Relaxed surfaces of CsLiNi6Sb2O12 (C2/m)

Miller indices refer to the conventional cell with roughly a = 5.3 Å, b = 9.1 Å, c = 12.2 Å, beta = 100.4°. A slab's termination, or an adsorbate's site, needn't be the most stable one. Unless it was free, the lattice is the bulk crystal's, which may come from another functional.

A (001) slab (2 Cs, 2 Li, 12 Ni, 24 O and 4 Sb atoms, net moment 8 μB), relaxed in r2SCAN+U:
44
Lattice="5.2831 0 0 0 9.0345 0 0 0 28.366" pbc="T T F"
Cs 3.775 0 8.511
O 5.223 3.009 10.744
O 5.223 6.025 10.744
O 5.282 0 10.82
O 2.59 1.443 10.753
O 2.634 4.517 10.766
O 2.59 7.591 10.753
Sb 4.368 4.517 11.588
Sb 1.714 0 11.705
Ni 4.356 1.518 11.748
Ni 1.719 3.011 11.671
Ni 1.719 6.024 11.671
Ni 4.356 7.517 11.748
O 0.694 4.517 12.925
O 3.344 0 12.978
O 0.948 1.449 12.994
O 3.577 3.059 12.968
O 3.577 5.975 12.968
O 0.948 7.585 12.994
Li 2.632 4.517 14.111
Ni 2.649 1.533 14.207
Ni 5.276 2.984 14.159
Ni 5.276 6.051 14.159
Ni 2.649 7.501 14.207
Li 0.01 0 14.255
O 1.948 0 15.441
O 4.348 1.458 15.398
O 1.693 3.068 15.372
O 4.58 4.517 15.388
O 1.693 5.966 15.372
O 4.348 7.577 15.398
Ni 3.568 2.999 16.618
Ni 3.568 6.035 16.618
Ni 0.923 1.507 16.695
Sb 0.927 4.517 16.661
Ni 0.923 7.528 16.695
Sb 3.557 0 16.778
O 2.643 4.517 17.546
O 0.008 0 17.6
O 2.702 1.508 17.622
O 0.051 3.074 17.613
O 0.051 5.96 17.613
O 2.702 7.526 17.622
Cs 4.15 4.517 19.855

A (13-3) slab (5 Cs, 5 Li, 30 Ni, 60 O and 10 Sb atoms, net moment 20 μB), relaxed in r2SCAN+U:
110
Lattice="9.1217 0 0 2.6712 13.7423 0 0 0 26.8077" pbc="T T F"
O 7.184 9.707 8.064
O 4.133 9.515 8.152
O 10.131 9.558 8.183
Ni 2.653 10.538 8.566
Ni 5.549 10.647 8.583
Cs 5.602 7.187 8.699
Sb 8.686 10.66 8.691
O 10.048 12.207 8.814
O 7.368 12.35 8.87
O 4.467 1.403 9.036
O 4.204 12.318 8.961
Li 11.608 13.487 8.955
Ni 5.745 13.583 9.015
O 1.725 1.422 9.109
Ni 8.797 13.707 9.072
O 7.598 1.361 9.16
Ni 9.163 2.734 9.228
Sb 3.113 2.848 9.3
Ni 6.167 2.768 9.255
O 1.608 4.046 9.282
O 4.618 4.056 9.287
O 7.681 4.073 9.387
O 8.686 10.623 10.631
O 2.637 10.717 10.607
O 5.667 10.706 10.63
Cs 10.539 8.036 10.834
Sb 4.147 11.865 10.919
Ni 7.21 11.936 10.94
Ni 10.212 11.907 10.94
O 2.755 13.492 11.109
O 5.595 13.463 11.067
Ni 7.655 1.185 11.191
O 8.768 13.549 11.189
Li 4.523 1.081 11.285
Ni 1.514 1.188 11.251
O 3.074 2.657 11.278
O 9.121 2.716 11.312
O 6.261 2.79 11.344
Sb 7.694 4.312 11.321
Ni 1.593 4.241 11.384
Ni 4.679 4.278 11.374
O 3.134 5.514 11.618
O 6.22 5.532 11.562
O 9.189 5.48 11.606
O 4.185 11.961 12.866
O 7.255 12.046 12.958
O 10.23 12.002 12.97
Ni 2.678 13.229 13.192
Ni 5.688 13.239 13.212
Sb 8.756 13.207 13.25
O 7.484 1.017 13.278
O 4.679 1.073 13.329
O 1.601 1.112 13.396
Ni 3.12 2.542 13.417
Ni 6.118 2.577 13.391
Li 9.18 2.56 13.404
O 7.637 4.007 13.411
Cs 5.954 9.431 13.404
O 4.558 4.046 13.479
O 1.754 4.102 13.529
Ni 6.22 5.623 13.595
Ni 9.23 5.632 13.616
Sb 3.153 5.654 13.558
O 1.679 6.859 13.837
O 4.654 6.816 13.85
O 7.724 6.901 13.942
O 5.689 13.329 15.245
O 8.774 13.348 15.19
O 2.719 13.381 15.202
Ni 4.559 0.841 15.434
Ni 7.644 0.878 15.424
Sb 1.543 0.808 15.487
O 2.976 2.329 15.464
O 9.238 2.403 15.495
O 6.164 2.462 15.53
Li 4.715 4.039 15.522
Ni 1.582 3.934 15.617
Ni 7.724 3.931 15.557
O 3.141 5.312 15.619
O 6.314 5.398 15.741
O 9.154 5.369 15.699
Ni 4.699 6.926 15.868
Ni 1.697 6.954 15.868
Sb 7.762 6.997 15.889
Cs 10.491 10.825 15.973
O 9.272 8.145 16.201
O 3.222 8.238 16.177
O 6.242 8.156 16.178
O 1.556 1.046 17.42
O 4.62 1.063 17.521
O 7.63 1.073 17.525
Sb 6.125 2.271 17.508
Ni 3.071 2.351 17.553
Ni 9.196 2.385 17.579
O 1.64 3.758 17.648
O 7.512 3.697 17.698
Ni 3.112 5.155 17.735
O 4.771 3.716 17.772
Ni 6.163 5.278 17.793
O 7.705 6.544 17.847
Li 9.422 5.375 17.853
O 4.541 6.511 17.937
O 1.86 6.655 17.994
Sb 3.222 8.201 18.116
Cs 6.307 11.674 18.109
Ni 6.36 8.215 18.225
Ni 9.255 8.323 18.242
O 10.899 9.303 18.624
O 4.724 9.154 18.743
O 7.776 9.347 18.656

A (111) slab (3 Cs, 3 Li, 18 Ni, 36 O and 6 Sb atoms, net moment 12 μB), relaxed in r2SCAN+U:
66
Lattice="5.2329 0 0 1.4175 13.6468 0 0 0 28.2806" pbc="T T F"
O 0.626 4.463 8.39
O 3.955 13.122 8.483
Ni 4.28 5.588 8.836
Ni 0.885 0.053 9.094
Ni 5.005 2.909 9.105
O 2.632 6.513 9.057
O 3.36 3.897 9.591
O 4.523 1.105 9.71
O 1.34 12.145 9.745
Sb 1.704 5.101 9.969
Cs 6.151 9.005 10.039
Sb 4.872 12.982 10.15
Li 2.626 2.306 10.485
O 5.266 5.982 10.5
O 0.841 3.261 10.803
O 1.832 0.462 10.942
O 4.039 11.451 11.016
Ni 4.324 4.431 11.445
Ni 5.262 1.478 11.573
Ni 2.278 12.244 11.56
O 2.515 5.204 11.76
O 5.682 13.37 12.066
O 3.547 2.464 12.282
O 1.437 10.668 12.427
Ni 1.711 3.677 12.752
Ni 2.601 0.724 12.862
Ni 4.894 11.497 12.85
O 5.179 4.479 13.268
O 0.778 1.818 13.459
O 3.147 12.558 13.577
O 4.007 9.912 13.727
Li 0 0 14.14
Sb 4.357 2.956 14.125
Cs 3.325 6.823 14.14
Sb 2.293 10.691 14.156
O 2.643 3.735 14.553
O 3.503 1.089 14.704
O 5.872 11.829 14.821
O 1.471 9.168 15.012
Ni 1.756 2.149 15.431
Ni 4.049 12.923 15.418
Ni 4.939 9.969 15.529
O 5.214 2.979 15.854
O 3.103 11.183 15.999
O 0.969 0.277 16.214
O 4.135 8.442 16.521
Ni 4.373 1.403 16.721
Ni 1.389 12.169 16.707
Ni 2.326 9.216 16.835
O 2.611 2.195 17.265
O 4.819 13.185 17.338
O 5.809 10.386 17.478
O 1.384 7.665 17.781
Li 4.024 11.341 17.795
Sb 1.778 0.665 18.131
Cs 0.499 4.642 18.241
Sb 4.946 8.546 18.312
O 5.311 1.502 18.535
O 2.127 12.542 18.57
O 3.291 9.749 18.689
O 4.019 7.134 19.223
Ni 1.645 10.737 19.176
Ni 5.766 13.594 19.187
Ni 2.37 8.059 19.445
O 2.696 0.525 19.798
O 6.024 9.184 19.89

A (13-3) slab (5 Cs, 5 Li, 30 Ni, 60 O and 10 Sb atoms, net moment 20 μB), relaxed in r2SCAN+U:
110
Lattice="9.1217 0 0 2.6712 13.7423 0 0 0 28.7714" pbc="T T F"
O 3.137 2.868 7.901
O 7.236 9.84 8.92
O 10.308 9.88 8.922
Sb 8.763 10.81 9.543
Ni 2.525 11.127 9.495
Ni 5.862 10.996 9.56
Sb 3.087 3.004 9.716
Cs 6.015 6.689 9.735
O 7.349 12.386 9.736
O 10.074 12.383 9.689
O 4.255 12.214 9.767
Ni 3.073 0.049 9.938
Ni 6.087 0.135 10.018
Li 9.093 0.225 9.955
O 1.671 1.469 10.142
O 7.591 1.476 10.137
O 4.503 1.439 10.158
Ni 9.169 2.876 10.218
Ni 6.115 2.858 10.263
O 1.595 4.118 10.322
O 4.592 4.121 10.332
O 7.646 4.19 10.41
O 2.69 10.776 11.424
O 5.679 10.729 11.498
O 8.749 10.673 11.458
Sb 4.184 11.945 11.864
Ni 7.255 12.004 11.87
Ni 10.256 12.008 11.869
O 5.606 13.436 11.948
O 2.807 13.494 11.984
Cs 10.455 8.103 12.055
O 8.802 13.513 12.094
Ni 7.649 1.24 12.152
Ni 1.599 1.318 12.173
Li 4.491 1.362 12.17
O 9.08 2.741 12.308
Ni 1.639 4.243 12.324
Ni 4.582 4.242 12.341
O 3.051 2.73 12.356
O 6.263 2.799 12.356
Sb 7.681 4.324 12.359
O 6.185 5.533 12.586
O 9.184 5.497 12.629
O 3.116 5.597 12.651
O 4.206 11.946 13.795
O 7.281 12.027 13.857
O 10.252 12.003 13.873
Ni 2.691 13.268 14.133
O 7.512 0.987 14.196
Sb 8.767 13.224 14.189
Ni 5.735 13.262 14.161
O 4.691 1.027 14.258
O 1.596 1.071 14.336
Ni 3.113 2.555 14.36
Ni 6.124 2.564 14.411
Li 9.18 2.56 14.386
O 7.642 4.048 14.435
Cs 5.954 9.431 14.386
O 4.547 4.092 14.513
O 1.725 4.132 14.575
Sb 3.142 5.637 14.583
Ni 6.174 5.6 14.61
Ni 9.218 5.593 14.639
O 4.628 6.835 14.914
O 1.657 6.859 14.899
O 7.703 6.915 14.976
O 8.792 13.264 16.121
O 2.725 13.364 16.142
O 5.724 13.328 16.185
Sb 1.556 0.795 16.412
Ni 4.656 0.877 16.43
Ni 7.598 0.876 16.447
O 2.974 2.32 16.415
O 6.187 2.389 16.416
O 9.28 2.378 16.464
Li 4.747 3.757 16.601
Ni 7.639 3.801 16.598
Ni 1.589 3.879 16.619
O 3.107 5.348 16.678
Cs 10.575 10.758 16.716
O 6.303 5.426 16.824
O 9.102 5.367 16.788
Ni 1.653 6.854 16.903
Ni 4.654 6.857 16.902
Sb 7.725 6.916 16.908
O 6.23 8.132 17.273
O 9.219 8.085 17.347
O 3.159 8.188 17.313
O 1.592 0.93 18.361
O 4.645 0.998 18.439
O 7.643 1.002 18.449
Ni 3.122 2.262 18.509
Ni 9.19 2.243 18.553
O 1.647 3.643 18.634
O 4.734 3.681 18.614
O 7.567 3.651 18.629
Li 9.267 4.894 18.817
Ni 3.15 4.984 18.753
Ni 6.165 5.07 18.834
O 4.56 6.475 19.036
O 7.654 6.647 19.005
Cs 5.893 12.173 19.037
Sb 6.151 2.115 19.056
O 1.835 6.478 19.082
Ni 6.047 7.865 19.211
Sb 3.146 8.051 19.229
Ni 9.384 7.735 19.277
O 10.722 8.982 19.849
O 4.673 9.022 19.852
O 6.1 2.251 20.87

A (010) slab (3 Cs, 3 Li, 18 Ni, 36 O and 6 Sb atoms, net moment 12 μB), relaxed in r2SCAN+U:
66
Lattice="5.2831 0 0 -2.2752 11.986 0 0 0 28.4817" pbc="T T F"
O -0.307 3.278 8.2
O 3.315 8.708 8.2
Ni 0 0 8.397
O 1.62 1.195 8.433
Ni 3.361 2.305 8.378
Ni -0.353 9.681 8.378
O 1.388 10.791 8.433
Sb 0.749 2.547 9.642
Sb 2.259 9.439 9.642
O 2.465 3.444 9.672
Cs -1.138 5.993 9.696
O 0.543 8.542 9.672
Li 2.642 0 9.765
O 4.441 1.175 9.777
O -1.433 10.811 9.777
O 1.624 1.258 11.234
Ni 3.417 2.503 11.241
O -0.08 3.434 11.154
O 3.088 8.552 11.154
Ni -0.409 9.483 11.241
O 1.384 10.728 11.234
Ni 0 0 11.333
Ni 2.642 0 12.709
Ni 0.831 2.502 12.71
Ni 2.177 9.484 12.71
O 4.286 1.234 12.781
O 2.609 3.469 12.775
O 0.399 8.517 12.775
O -1.278 10.752 12.781
Li 0 0 14.241
O 1.898 1.229 14.241
Sb 3.483 2.551 14.241
O -0.078 3.414 14.241
Cs 1.504 5.993 14.241
O 3.086 8.572 14.241
Sb -0.475 9.435 14.241
O 1.11 10.757 14.241
O 4.286 1.234 15.7
O 2.609 3.469 15.706
O 0.399 8.517 15.706
O -1.278 10.752 15.7
Ni 2.642 0 15.773
Ni 0.831 2.502 15.772
Ni 2.177 9.484 15.772
Ni 0 0 17.148
O 1.624 1.258 17.247
Ni 3.417 2.503 17.241
Ni -0.409 9.483 17.241
O 1.384 10.728 17.247
O -0.08 3.434 17.327
O 3.088 8.552 17.327
Li 2.642 0 18.717
O 4.441 1.175 18.705
O -1.433 10.811 18.705
Sb 0.749 2.547 18.839
O 2.465 3.444 18.81
Cs -1.138 5.993 18.786
O 0.543 8.542 18.81
Sb 2.259 9.439 18.839
O 1.62 1.195 20.049
O 1.388 10.791 20.049
Ni 0 0 20.085
Ni 3.361 2.305 20.103
Ni -0.353 9.681 20.103
O -0.307 3.278 20.282
O 3.315 8.708 20.282

A (11-2) slab (3 Cs, 3 Li, 18 Ni, 36 O and 6 Sb atoms, net moment 12 μB), relaxed in r2SCAN+U with the first 25 atoms held:
66
Lattice="5.2329 0 0 -1.0475 13.9603 0 0 0 28.9289" pbc="T T F"
Ni 2.459 13.373 12.434
Li 2.667 2.338 12.507
Ni 1.828 5.263 12.58
O 4.219 12.537 12.908
O 4.397 1.346 13.192
O 3.648 4.254 13.316
O 2.756 6.862 13.383
Ni 0.894 0.196 13.745
Ni 0.091 3.11 13.8
Sb 4.466 6.09 13.85
O 1.616 13.386 14.24
O 1.888 2.098 14.452
O 0.88 4.916 14.477
Cs 0.86 10.487 14.464
O 0.104 7.589 14.689
Sb 3.534 0.924 15.079
Ni 2.677 3.904 15.129
Ni 1.874 6.818 15.184
O 0.011 0.152 15.546
O 4.353 2.761 15.613
O 3.604 5.668 15.737
O 2.734 8.438 16.021
Ni 0.94 1.751 16.349
Li 0.101 4.676 16.422
Ni 4.495 7.601 16.495
O 2.883 3.711 8.188
Ni 4.522 3.022 8.805
O 0.958 2.042 9.507
O 0.196 4.616 9.474
O 0.836 13.043 9.467
Sb 1.912 3.788 9.822
Ni 2.569 0.821 10.007
Ni 2.421 12.031 9.979
O 4.05 11.089 10.273
Cs 3.658 8.094 10.414
O 3.492 2.582 10.579
O 3.36 13.773 10.63
O 2.731 5.26 10.791
Sb -0.213 12.536 11.09
Ni 0.039 1.606 11.245
Ni 4.513 4.5 11.267
O 1.47 11.719 11.691
O 1.677 0.467 11.807
O 0.946 3.414 11.912
O 0.079 6.159 12.126
O 2.698 0.879 16.844
O 1.803 3.651 17.143
O 1.098 6.607 17.176
O 0.207 9.264 17.324
Ni 3.526 2.49 17.647
Ni 2.756 5.407 17.642
Sb 1.918 8.477 17.793
Cs 3.699 12.795 18.116
O 0.069 1.768 18.185
O 4.544 4.466 18.361
O 3.558 7.204 18.468
O 2.891 9.847 18.733
Ni 0.165 6.181 18.886
Ni 4.532 8.936 19.016
Sb 0.935 3.251 19.064
O 2.631 2.446 19.492
O 1.9 5.067 19.474
O 0.93 7.892 19.523
Ni 3.583 3.984 20.123
Li 2.361 6.803 20.062
O 0.007 3.416 20.74

A (101) slab (5 Cs, 5 Li, 30 Ni, 60 O and 10 Sb atoms, net moment 24 μB), relaxed in r2SCAN+U:
110
Lattice="9.0345 0 0 0 14.1701 0 0 0 26.1606" pbc="T T F"
O 0 8.072 7.97
O 3.067 8.391 8.165
O 5.968 8.391 8.165
Cs 4.517 11.255 8.514
Sb 4.517 1.346 8.647
Ni 1.547 7.234 8.567
Ni 7.488 7.234 8.567
O 3.062 5.759 8.696
O 5.972 5.759 8.696
Sb 4.517 7.256 8.652
O 0 2.876 8.771
Ni 1.507 4.246 8.826
Ni 7.528 4.246 8.826
O 0 5.61 8.848
O 2.993 0.104 8.857
O 6.041 0.104 8.857
Ni 1.477 1.433 8.889
Ni 7.557 1.433 8.889
O 2.974 2.856 8.902
O 6.06 2.856 8.902
Li 4.517 4.324 8.863
O 0 0.124 8.981
O 1.468 7.176 10.584
O 4.517 7.178 10.569
O 7.567 7.176 10.584
Cs 0 9.974 10.627
O 4.517 1.443 10.728
Ni 3.008 5.889 10.848
Ni 6.026 5.889 10.848
Li 0 2.892 10.867
Ni 2.995 2.872 10.943
Ni 6.039 2.872 10.943
O 1.455 4.404 10.876
O 7.58 4.404 10.876
Sb 0 5.952 10.889
Sb 0 13.963 10.885
Ni 3.014 14.035 10.889
Ni 6.02 14.035 10.889
O 1.461 1.345 11.013
O 7.573 1.345 11.013
O 4.517 4.275 11.046
O 1.48 12.741 11.089
O 4.517 12.744 11.129
O 7.555 12.741 11.089
O 0 5.738 12.806
O 3.045 5.713 12.875
O 5.989 5.713 12.875
O 0 14.16 12.949
O 3.074 2.931 13.02
O 5.96 2.931 13.02
Sb 4.517 12.503 13.049
Ni 1.527 1.409 13.08
Li 4.517 1.409 13.08
Ni 7.507 1.409 13.08
Ni 1.51 4.438 13.056
Ni 7.524 4.438 13.056
Sb 4.517 4.485 13.112
Cs 4.517 8.494 13.08
Ni 1.51 12.55 13.105
Ni 7.524 12.55 13.105
O 3.074 14.057 13.14
O 5.96 14.057 13.14
O 0 2.828 13.212
O 3.045 11.275 13.286
O 5.989 11.275 13.286
O 0 11.25 13.354
O 4.517 4.244 15.032
O 1.461 1.473 15.147
O 7.573 1.473 15.147
O 1.48 4.247 15.071
O 7.555 4.247 15.071
O 4.517 12.713 15.114
Ni 2.995 14.116 15.217
Ni 6.039 14.116 15.217
Sb 0 3.025 15.276
Ni 3.014 2.953 15.271
Ni 6.02 2.953 15.271
Sb 0 11.036 15.272
Ni 3.008 11.099 15.313
Ni 6.026 11.099 15.313
O 1.455 12.584 15.285
O 7.58 12.584 15.285
Li 0 14.097 15.294
O 4.517 1.375 15.433
Cs 0 7.014 15.534
O 1.468 9.812 15.576
O 4.517 9.81 15.591
O 7.567 9.812 15.576
O 0 2.694 17.179
Ni 1.477 1.385 17.272
Ni 7.557 1.385 17.272
O 2.993 2.714 17.304
O 6.041 2.714 17.304
O 0 11.378 17.312
Ni 1.507 12.742 17.334
Li 4.517 12.664 17.297
Ni 7.528 12.742 17.334
O 2.974 14.132 17.259
O 6.06 14.132 17.259
O 0 14.112 17.39
Sb 4.517 1.472 17.513
Sb 4.517 9.732 17.509
O 3.062 11.23 17.465
O 5.972 11.23 17.465
Cs 4.517 5.733 17.646
Ni 1.547 9.754 17.594
Ni 7.488 9.754 17.594
O 3.067 8.597 17.996
O 5.968 8.597 17.996
O 0 8.916 18.19

A (110) slab (3 Cs, 3 Li, 18 Ni, 36 O and 6 Sb atoms, net moment 12 μB), relaxed in r2SCAN+U with the first 29 atoms held:
66
Lattice="5.2329 0 0 -1.1485 12.1458 0 0 0 30.9878" pbc="T T F"
O 1.516 8.064 12.691
Ni -0.255 8.973 12.809
O 3.249 10.208 13.128
Li 1.518 11.408 13.244
O 0.937 0.463 13.359
Ni 4.44 1.698 13.678
O 2.67 2.607 13.797
O 4.096 7.778 14.158
Sb 2.386 8.669 14.298
O 0.74 9.971 14.576
Ni 4.176 11.165 14.73
O 3.648 0.205 15.097
Ni 1.828 1.451 15.185
O 0.067 2.396 15.362
Cs 3.426 4.967 15.494
O 1.552 7.537 15.626
Ni -0.208 8.482 15.803
O 3.205 9.729 15.89
Ni 1.528 10.914 16.258
O -0.269 12.108 16.412
Sb 4.466 1.265 16.69
O 2.756 2.156 16.83
O 4.182 7.327 17.191
Ni 2.412 8.235 17.31
O 0.683 9.471 17.628
Li 4.185 10.671 17.744
O 2.455 11.871 17.86
Ni 1.874 0.961 18.178
O 0.104 1.869 18.297
O 3.928 8.923 8.164
Ni 2.301 9.774 8.517
O 0.727 10.901 8.797
O 1.365 8.48 9.662
Sb -0.333 9.467 9.703
O 3.218 10.71 10.179
Ni 1.412 11.847 10.328
O 0.906 0.989 10.702
Ni 4.451 2.146 10.841
Cs 0.951 5.793 10.768
O 2.816 3.131 10.863
O 4.125 8.312 11.107
Ni 2.339 9.211 11.293
O 0.517 10.449 11.488
Ni 4.102 11.642 11.763
O 3.453 0.712 11.92
Sb 1.84 2.051 12.124
O 0.141 2.971 12.357
O 1.497 6.98 18.681
Sb -0.194 7.917 18.819
O 3.413 9.253 19.087
Ni 1.604 10.468 19.167
O -0.045 11.666 19.555
Ni 4.511 0.724 19.669
O 2.753 1.638 19.909
Cs 0.753 4.17 19.906
Ni 2.463 7.789 20.137
O 4.106 6.866 20.156
O 0.763 8.988 20.333
Ni 4.228 10.248 20.618
O 2.412 11.277 20.932
Sb 1.918 0.538 21.274
O 0.213 1.458 21.349
Li 1.213 9.969 21.915
O -0.233 11.133 22.194
Ni 4.529 0.156 22.487
O 2.877 0.952 22.87
